Relaxed structures: P63mc AlN(10-10) on P42/mnm SnO2(110)

4 cells of AlN(10-10) on 3 of SnO2(110), with [1-210] along [001]; the film is strained by +3.3% and +1.4% in the plane and −1.3% along its normal. The learned potential PET-MAD placed the film on the substrate, for up to three pairs of terminations. DFT then relaxed up to 6 Å on each side of the interface, with the rest of the substrate held and the rest of the film rigid, and the same atoms of each slab alone.

The interface (56 Al, 56 N, 72 O and 36 Sn atoms), relaxed in r2SCAN+rVV10:
220
Lattice="3.2048 0 0 0 20.1608 0 0 0 51.2" pbc="T T F"
O 3.204 0 6.84
O 3.204 6.721 6.84
O 3.204 13.441 6.84
O 1.602 2.111 8.013
O 1.602 4.6 8.011
Sn 1.602 6.716 8.005
O 1.602 8.831 8.013
O 1.602 11.32 8.011
Sn 1.602 13.437 8.005
O 1.602 15.552 8.013
O 1.602 18.04 8.011
Sn 1.602 20.157 8.005
Sn 3.204 3.356 8.276
Sn 3.204 10.076 8.276
Sn 3.204 16.796 8.276
O 0.001 6.716 9.453
O 0.001 13.437 9.453
O 0.001 20.157 9.453
O 3.204 3.359 10.269
O 3.204 10.08 10.269
O 3.204 16.8 10.269
O 1.603 1.313 11.546
O 1.602 5.403 11.547
Sn 0 6.718 11.499
O 1.603 8.033 11.546
O 1.602 12.123 11.547
Sn 0 13.438 11.499
O 1.603 14.753 11.546
O 1.602 18.843 11.547
Sn 0 20.158 11.499
Sn 1.602 3.358 11.589
Sn 1.602 10.078 11.589
Sn 1.602 16.798 11.589
O 0 3.36 12.845
O 0 10.08 12.845
O 0 16.801 12.845
O 0 0 13.593
O 0 6.72 13.593
O 0 13.441 13.593
Sn 1.602 0 14.899
O 1.602 2.054 14.899
Sn 0 3.36 14.899
O 1.602 4.666 14.899
Sn 1.602 6.72 14.899
O 1.602 8.774 14.899
Sn 0 10.08 14.899
O 1.602 11.386 14.899
Sn 1.602 13.441 14.899
O 1.602 15.495 14.899
Sn 0 16.801 14.899
O 1.602 18.107 14.899
O 0 0 16.206
O 0 6.72 16.206
O 0 13.441 16.206
O 0 3.36 16.953
O 0 10.08 16.953
O 0 16.801 16.953
Sn 0 0 18.26
O 1.602 1.306 18.26
Sn 1.602 3.36 18.26
O 1.602 5.414 18.26
Sn 0 6.72 18.26
O 1.602 8.026 18.26
Sn 1.602 10.08 18.26
O 1.602 12.134 18.26
Sn 0 13.441 18.26
O 1.602 14.747 18.26
Sn 1.602 16.801 18.26
O 1.602 18.855 18.26
O 0 3.36 19.566
O 0 10.08 19.566
O 0 16.801 19.566
O 0 0 20.314
O 0 6.72 20.314
O 0 13.441 20.314
Sn 1.603 0.001 21.596
O 1.602 2.046 21.636
Sn 0 3.37 21.63
O 1.602 8.783 21.567
Sn 0 10.083 21.551
O 1.602 11.385 21.581
O 1.602 15.505 21.645
Sn 3.204 16.793 21.589
O 1.602 18.119 21.611
O 1.602 4.657 21.665
Sn 1.602 6.742 21.659
Sn 1.602 13.424 21.676
O 0 0.002 22.938
O 0 6.753 22.959
O 0 13.431 22.99
O 3.204 10.073 23.54
O 3.204 16.845 23.632
O 3.204 3.31 23.714
Sn 1.602 10.065 24.783
Sn 0.002 0.006 24.946
O 1.601 8.094 24.895
O 1.602 12.046 24.907
Sn 1.601 16.645 24.905
Sn 1.602 3.53 25.009
O 1.601 5.585 24.961
Sn 3.204 6.866 25.102
O 1.602 14.556 25.064
O 1.605 18.814 25.125
O 1.605 1.356 25.156
Sn 3.204 13.275 25.171
O 3.204 10.029 26.066
O 3.204 16.27 26.093
O 3.204 4.003 26.241
N 0 7.079 27.377
N 3.204 12.628 27.47
Al 3.204 5.168 27.69
Al 3.204 10.672 27.686
Al 3.204 15.939 27.848
Al 3.204 0.383 28.128
N 3.204 2.148 28.052
Al 1.602 7.877 28.244
N 3.204 17.738 28.157
N 1.602 9.914 28.441
Al 1.601 13.21 28.377
N 1.601 15.12 28.502
Al 1.602 2.831 28.649
N 1.602 4.741 28.566
Al 1.601 18.18 28.802
N 1.602 20.021 28.779
N 1.602 7.409 30.179
N 1.602 12.462 30.212
Al 1.602 5.488 30.307
Al 1.602 10.51 30.268
Al 1.602 15.582 30.38
Al 1.602 0.517 30.522
N 1.602 2.4 30.505
N 1.601 17.468 30.546
Al 3.204 8.001 31.123
N 3.204 4.938 31.198
N 3.204 9.938 31.167
Al 3.204 13.031 31.154
N 3.204 14.944 31.197
Al 3.204 3.026 31.261
Al 3.204 18.094 31.271
N 3.204 20.013 31.258
Al 3.204 0.462 33.003
N 3.204 2.382 33.016
Al 3.204 5.502 33.003
N 3.204 7.422 33.016
Al 3.204 10.542 33.003
N 3.204 12.462 33.016
Al 3.204 15.583 33.003
N 3.204 17.502 33.016
Al 1.601 2.982 33.872
N 1.602 4.902 33.858
Al 1.601 8.023 33.872
N 1.602 9.942 33.858
Al 1.601 13.063 33.872
N 1.602 14.982 33.858
Al 1.601 18.103 33.872
N 1.602 20.023 33.858
Al 1.602 0.462 35.653
N 1.602 2.382 35.667
Al 1.602 5.502 35.653
N 1.602 7.422 35.667
Al 1.602 10.542 35.653
N 1.602 12.462 35.667
Al 1.602 15.583 35.653
N 1.602 17.502 35.667
Al 3.203 2.982 36.522
N 3.204 4.902 36.508
Al 3.203 8.023 36.522
N 3.204 9.942 36.508
Al 3.203 13.063 36.522
N 3.204 14.982 36.508
Al 3.203 18.103 36.522
N 3.204 20.023 36.508
Al 3.204 0.462 38.303
N 3.204 2.382 38.317
Al 3.204 5.502 38.303
N 3.204 7.422 38.317
Al 3.204 10.542 38.303
N 3.204 12.462 38.317
Al 3.204 15.583 38.303
N 3.204 17.502 38.317
Al 1.601 2.982 39.172
N 1.602 4.902 39.159
Al 1.601 8.023 39.172
N 1.602 9.942 39.159
Al 1.601 13.063 39.172
N 1.602 14.982 39.159
Al 1.601 18.103 39.172
N 1.602 20.023 39.159
Al 1.601 0.446 40.961
N 1.601 2.373 40.975
Al 1.601 5.486 40.961
N 1.601 7.413 40.975
Al 1.601 10.526 40.961
N 1.601 12.454 40.975
Al 1.601 15.566 40.961
N 1.601 17.494 40.975
Al 3.203 2.993 41.776
N 3.204 4.897 41.793
Al 3.203 8.033 41.776
N 3.204 9.938 41.793
Al 3.203 13.073 41.776
N 3.204 14.978 41.793
Al 3.203 18.113 41.776
N 3.204 20.018 41.793
N 3.204 2.348 43.638
N 3.204 7.389 43.638
N 3.204 12.429 43.638
N 3.204 17.469 43.638
Al 3.202 0.422 43.671
Al 3.202 5.463 43.671
Al 3.202 10.503 43.671
Al 3.202 15.543 43.671
Al 1.601 3.098 44.205
Al 1.601 8.138 44.205
Al 1.601 13.178 44.205
Al 1.601 18.218 44.205
N 1.599 4.861 44.368
N 1.599 9.901 44.368
N 1.599 14.941 44.368
N 1.599 19.981 44.368

The strained slab of P63mc AlN(10-10) alone (56 Al and 56 N atoms), relaxed in r2SCAN+rVV10:
112
Lattice="3.2048 0 0 0 20.1608 0 0 0 30.24" pbc="T T F"
N 3.204 2.35 6.836
N 3.204 7.39 6.836
N 3.204 12.43 6.836
N 3.204 17.471 6.836
Al 3.204 0.587 7.003
Al 3.204 5.627 7.003
Al 3.204 10.668 7.003
Al 3.204 15.708 7.003
Al 1.602 2.951 7.53
Al 1.602 7.991 7.53
Al 1.601 13.031 7.53
Al 1.601 18.071 7.53
N 1.602 4.877 7.576
N 1.602 9.917 7.576
N 1.602 14.957 7.576
N 1.602 19.997 7.576
Al 1.602 0.482 9.423
N 1.602 2.387 9.413
Al 1.602 5.523 9.423
N 1.602 7.427 9.413
Al 1.602 10.563 9.423
N 1.602 12.468 9.413
Al 1.602 15.603 9.423
N 1.602 17.508 9.413
Al 3.204 2.976 10.239
N 3.204 4.905 10.233
Al 3.204 8.017 10.239
N 3.204 9.945 10.233
Al 3.204 13.057 10.239
N 3.204 14.985 10.233
Al 3.204 18.097 10.239
N 3.204 20.025 10.233
Al 3.204 0.472 12.036
N 3.204 2.392 12.049
Al 3.204 5.512 12.036
N 3.204 7.432 12.049
Al 3.204 10.552 12.036
N 3.204 12.472 12.049
Al 3.204 15.593 12.036
N 3.204 17.512 12.049
Al 1.601 2.993 12.904
N 1.602 4.912 12.891
Al 1.601 8.033 12.904
N 1.602 9.952 12.891
Al 1.601 13.073 12.904
N 1.602 14.992 12.891
Al 1.601 18.113 12.904
N 1.602 20.033 12.891
Al 1.602 0.472 14.686
N 1.602 2.392 14.699
Al 1.602 5.512 14.686
N 1.602 7.432 14.699
Al 1.602 10.552 14.686
N 1.602 12.472 14.699
Al 1.602 15.593 14.686
N 1.602 17.512 14.699
N 3.204 4.912 15.541
N 3.204 9.952 15.541
N 3.204 14.992 15.541
N 3.204 20.033 15.541
Al 3.204 2.993 15.554
Al 3.204 8.033 15.554
Al 3.204 13.073 15.554
Al 3.204 18.113 15.554
Al 3.204 0.472 17.336
N 3.204 2.392 17.349
Al 3.204 5.512 17.336
N 3.204 7.432 17.349
Al 3.204 10.552 17.336
N 3.204 12.472 17.349
Al 3.204 15.593 17.336
N 3.204 17.512 17.349
Al 1.601 2.993 18.205
N 1.602 4.912 18.191
Al 1.601 8.033 18.205
N 1.602 9.952 18.191
Al 1.601 13.073 18.205
N 1.602 14.992 18.191
Al 1.601 18.113 18.205
N 1.602 20.033 18.191
Al 1.602 0.456 19.993
N 1.601 2.383 20.008
Al 1.602 5.496 19.993
N 1.601 7.424 20.008
Al 1.602 10.536 19.993
N 1.601 12.464 20.008
Al 1.602 15.576 19.993
N 1.601 17.504 20.008
Al 3.204 3.003 20.809
N 3.204 4.907 20.826
Al 3.204 8.043 20.809
N 3.204 9.948 20.826
Al 3.204 13.083 20.809
N 3.204 14.988 20.826
Al 3.204 18.123 20.809
N 3.204 20.028 20.826
Al 3.202 0.432 22.703
N 3.204 2.358 22.671
Al 3.202 5.473 22.703
N 3.204 7.399 22.671
Al 3.202 10.513 22.703
N 3.204 12.439 22.671
Al 3.202 15.553 22.703
N 3.204 17.479 22.671
Al 1.601 3.108 23.237
Al 1.601 8.148 23.237
Al 1.601 13.188 23.237
Al 1.601 18.228 23.237
N 1.599 4.871 23.401
N 1.599 9.911 23.401
N 1.599 14.951 23.401
N 1.599 19.991 23.401
